Relaxed structures from a DFT study of an N vacancy near the interface of Si3N4 on the polar faces of GaN

They can include metastable forms and reference structures, such as a clean host or a free molecule. Learned potentials proposed many of the starting structures, and made any amorphous part.

A reaction's end (Ga75H22N145Si50, charge +2), relaxed in HSE06:
292
Lattice="11.4786 0 0 -0.4415 11.4701 0 -0.2932 -0.2245 23.9293" pbc="T T T"
H 7.296 10.317 0.039
N 10.155 1.23 0.457
N 0.025 6.624 0.54
N 9.18 4.405 0.681
N 6.982 1.971 0.807
N 3.831 2.711 0.836
N 0.758 3.566 0.83
N 6.123 4.982 0.758
N 2.159 8.85 0.834
N 10.527 9.634 0.811
N 4.294 11.083 0.773
N 1.684 0.425 0.862
N 3.045 5.775 0.896
N 8.297 7.346 0.916
N 5.25 8.075 0.885
N 7.421 10.405 1.037
Ga 8.728 2.508 1.212
Ga 0.41 1.686 1.331
Ga 10.125 7.821 1.32
Ga 9.231 10.978 1.324
Ga 6.507 0.276 1.411
Ga 3.374 0.9 1.442
Ga 5.677 3.177 1.393
Ga 10.947 4.871 1.404
Ga 7.835 5.553 1.444
Ga 4.747 6.257 1.403
Ga 1.77 7.026 1.361
Ga 0.843 10.176 1.374
Ga 2.576 4.077 1.456
Ga 6.986 8.598 1.522
Ga 3.909 9.335 1.485
N 8.775 2.52 3.245
N 0.368 1.748 3.319
N 10.96 4.825 3.337
N 10.094 7.818 3.299
N 6.499 0.204 3.374
N 3.461 0.944 3.405
N 5.642 3.258 3.364
N 2.565 3.998 3.407
N 7.863 5.546 3.374
N 4.806 6.31 3.383
N 1.679 7.088 3.362
N 6.983 8.585 3.438
N 3.902 9.359 3.413
N 0.816 10.115 3.365
N 9.21 10.928 3.381
Ga 10.099 1.31 3.904
Ga 6.997 1.996 3.932
Ga 10.56 9.581 3.915
Ga 7.366 10.401 3.913
Ga 1.675 0.447 3.973
Ga 3.893 2.731 4.018
Ga 0.806 3.514 3.987
Ga 9.2 4.274 3.966
Ga 6.089 5.023 4.008
Ga 3.017 5.801 3.966
Ga -0.058 6.585 4.009
Ga 8.338 7.323 3.995
Ga 5.211 8.069 4.047
Ga 2.123 8.853 4.022
Ga 4.322 11.155 4.048
N 10.1 1.267 5.906
N 7.002 1.977 5.918
N 9.207 4.269 5.926
N 3.012 5.804 5.944
N 7.401 10.399 5.905
N 1.672 0.439 5.966
N 3.893 2.735 5.975
N 0.805 3.504 5.951
N 6.104 5.025 5.956
N -0.079 6.577 5.976
N 8.33 7.335 5.956
N 5.221 8.091 5.989
N 2.116 8.877 5.983
N 10.514 9.599 5.963
Ga 9.182 10.939 5.97
N 4.337 11.154 5.999
Ga 7.868 5.533 6.55
Ga 6.544 0.215 6.597
Ga 3.442 0.96 6.614
Ga 0.391 1.731 6.619
Ga 8.742 2.496 6.574
Ga 5.664 3.236 6.582
Ga 2.576 4.021 6.592
Ga 10.972 4.771 6.58
Ga 4.775 6.292 6.591
Ga 1.711 7.081 6.587
Ga 10.072 7.817 6.636
Ga 6.992 8.612 6.565
Ga 3.891 9.367 6.611
Ga 0.801 10.144 6.632
H 9.475 10.544 7.887
N 8.764 2.478 8.528
N 5.677 3.23 8.536
N 10.986 4.786 8.534
N 7.886 5.558 8.489
N 4.784 6.285 8.54
N 1.692 7.097 8.533
N 7.036 8.621 8.512
N 6.571 0.177 8.561
N 3.461 0.962 8.572
N 0.393 1.721 8.594
N 2.58 4.017 8.553
N 3.906 9.349 8.553
N 0.817 10.135 8.622
N 9.26 10.843 8.829
Ga 9.202 4.29 9.127
Ga -0.072 6.59 9.115
Ga 8.364 7.333 9.094
Ga 5.244 8.065 9.143
Ga 10.104 1.28 9.233
Ga 6.992 1.972 9.197
Ga 3.909 2.755 9.219
Ga 0.847 3.519 9.247
Ga 6.122 5.011 9.159
Ga 3.009 5.795 9.203
Ga 2.163 8.846 9.246
Ga 4.329 11.135 9.187
Ga 1.744 0.47 9.3
Ga 7.404 10.368 9.259
Ga 10.709 9.849 9.596
N 9.206 4.337 11.043
N -0.07 6.655 11.029
N 8.383 7.39 11.002
N 6.152 4.986 11.103
N 3.005 5.808 11.142
N 5.264 8.041 11.072
N 4.289 11.089 11.117
N 10.067 1.239 11.156
N 6.999 1.961 11.156
N 3.905 2.761 11.168
N 0.833 3.532 11.233
N 2.158 8.839 11.193
N 7.434 10.394 11.203
N 1.722 0.423 11.265
N 10.586 9.759 11.48
Ga 6.473 0.166 11.746
Ga 8.773 2.57 11.712
Ga 10.964 4.869 11.652
Ga 7.882 5.621 11.71
Ga 4.803 6.246 11.715
Ga 7.01 8.575 11.719
Ga 5.673 3.219 11.79
Ga 1.681 7.057 11.822
Ga 10.099 7.881 11.783
Ga 3.954 9.276 11.766
Ga 3.5 0.97 11.871
Ga 0.364 1.717 11.867
Ga 2.614 4.055 11.935
Ga 9.102 11.033 11.975
Ga 1.001 10.118 12.109
H 3.699 1.099 13.446
H 0.231 1.502 13.402
N 6.115 0.028 13.572
N 8.958 2.947 13.553
N 10.813 5.194 13.577
N 8.099 5.765 13.616
N 5.025 6.086 13.603
N 6.993 8.254 13.592
N 1.398 7.139 13.735
N 9.998 7.8 13.655
N 4.071 8.669 13.743
N 2.956 4.277 13.803
N 5.586 3.126 13.877
N 9.04 -0.005 13.96
H -0.001 4.526 14.002
N 1.598 9.819 13.988
H 6.554 3.386 14.096
Si 9.171 4.569 14.079
H 4.277 9.597 14.141
Si 8.402 7.398 14.171
Si 5.503 7.592 14.203
Si -0.21 6.825 14.285
Si 4.558 4.639 14.372
H 0.469 2.647 14.478
Si 2.399 8.326 14.497
H 9.336 10.978 14.528
Si 5.627 1.348 14.621
Si 6.967 11.187 14.647
Si 8.853 1.73 14.737
N 0.564 3.404 15.155
N 7.28 1.38 15.308
Si 2.186 3.91 15.28
Si 0.911 10.598 15.279
N 1.534 0.804 15.518
N 9.222 4.324 15.741
N 10.685 10.647 15.681
N 3.382 2.741 15.847
N 4.672 0.469 15.914
N 10.122 1.839 15.914
N 5.699 7.643 15.908
N 8.468 7.842 15.867
N 6.595 10.168 15.934
N -0.385 6.776 16.023
N 4.708 4.831 16.096
Si 10.631 3.462 16.18
N 2.813 8.034 16.175
Si -0.084 0.802 16.297
Si 3.034 1.182 16.289
H 9.043 5.098 16.364
N 1.954 5.254 16.406
Si 7.041 8.581 16.451
Si 9.808 7.572 16.909
Si 4.385 7.923 16.91
N 1.292 10.016 16.904
Si 5.278 10.861 16.933
Si 4.54 3.34 16.996
H 6.429 2.059 17.088
Si 3.447 5.392 17.212
Si 0.499 5.744 17.168
Si -0.362 10.19 17.306
N 4.249 9.572 17.525
N 11.077 4.21 17.621
Si 2.517 9.157 17.61
N 5.691 2.353 17.731
N 2.594 1.357 17.928
H 6.813 6.045 17.851
N 10.302 8.907 17.94
N -0.138 0.307 18.009
N 9.404 6.421 18.097
N 4.068 6.696 18.108
N 6.845 0.114 18.181
N 3.501 4.001 18.209
N 7.084 8.763 18.159
H 2.053 0.613 18.341
N 0.606 6.744 18.594
H 8.735 2.142 18.701
Si 7.932 5.986 18.806
Si 2.679 2.726 18.945
Si 7.369 10.356 18.885
N 9.656 2.204 19.122
Si 10.066 3.885 19.059
Si 5.901 1.271 19.162
N 8.361 4.421 19.348
N 2.115 8.84 19.338
Si 10.367 0.679 19.421
Si 10.571 6.508 19.383
N 8.98 10.668 19.499
Si 10.109 9.292 19.641
Si 6.503 8.117 19.723
Si 4.279 6.271 19.83
Si 1.608 7.261 19.941
N 4.981 -0.079 19.96
N 1.31 3.025 19.974
N 3.827 2.282 20.118
N 10.937 4.973 20.084
N 5.43 4.896 20.186
N 2.567 5.856 20.274
N 7.5 6.855 20.256
N 9.897 7.77 20.323
N 4.897 7.919 20.275
N 6.642 9.746 20.322
N 6.404 2.471 20.375
Si 7.112 4.039 20.439
N 2.142 0.313 20.503
Si 1.135 4.654 20.612
N -0.024 9.884 20.588
Si 1.72 10.057 20.576
Si 3.775 0.723 20.799
Si 4.901 3.355 20.761
Si 4.784 9.729 20.803
N 10.993 0.929 21.139
Si 1.135 1.594 21.051
H -0.381 10.695 21.104
Si 8.691 7.37 21.471
H 0.152 8.219 21.5
N 0.697 7.359 21.553
N 3.14 9.877 21.671
Si 7.26 10.082 21.918
N 8.37 0.27 22.156
N 7.361 4.3 22.178
N 0.777 4.825 22.324
N 8.202 8.737 22.338
H 7.559 0.831 22.433
N 4.514 3.626 22.417
N 9.545 6.023 22.365
N 5.532 10.138 22.409
N 4.071 0.93 22.477
Si 9.807 1.251 22.488
N 1.671 2.292 22.542
N 10.117 3.024 22.529
H 5.482 6.119 22.565
Si -0.168 6.228 22.632
Si 8.967 4.394 22.83
Si 5.781 4.72 22.929
Si 4.048 10.818 22.947
Si 3.423 2.399 23.039
Si 0.377 3.348 23.033
H 1.925 8.622 23.743
H 10.149 9.405 23.72
H 7.957 7.273 23.834
H 4.984 7.903 23.795
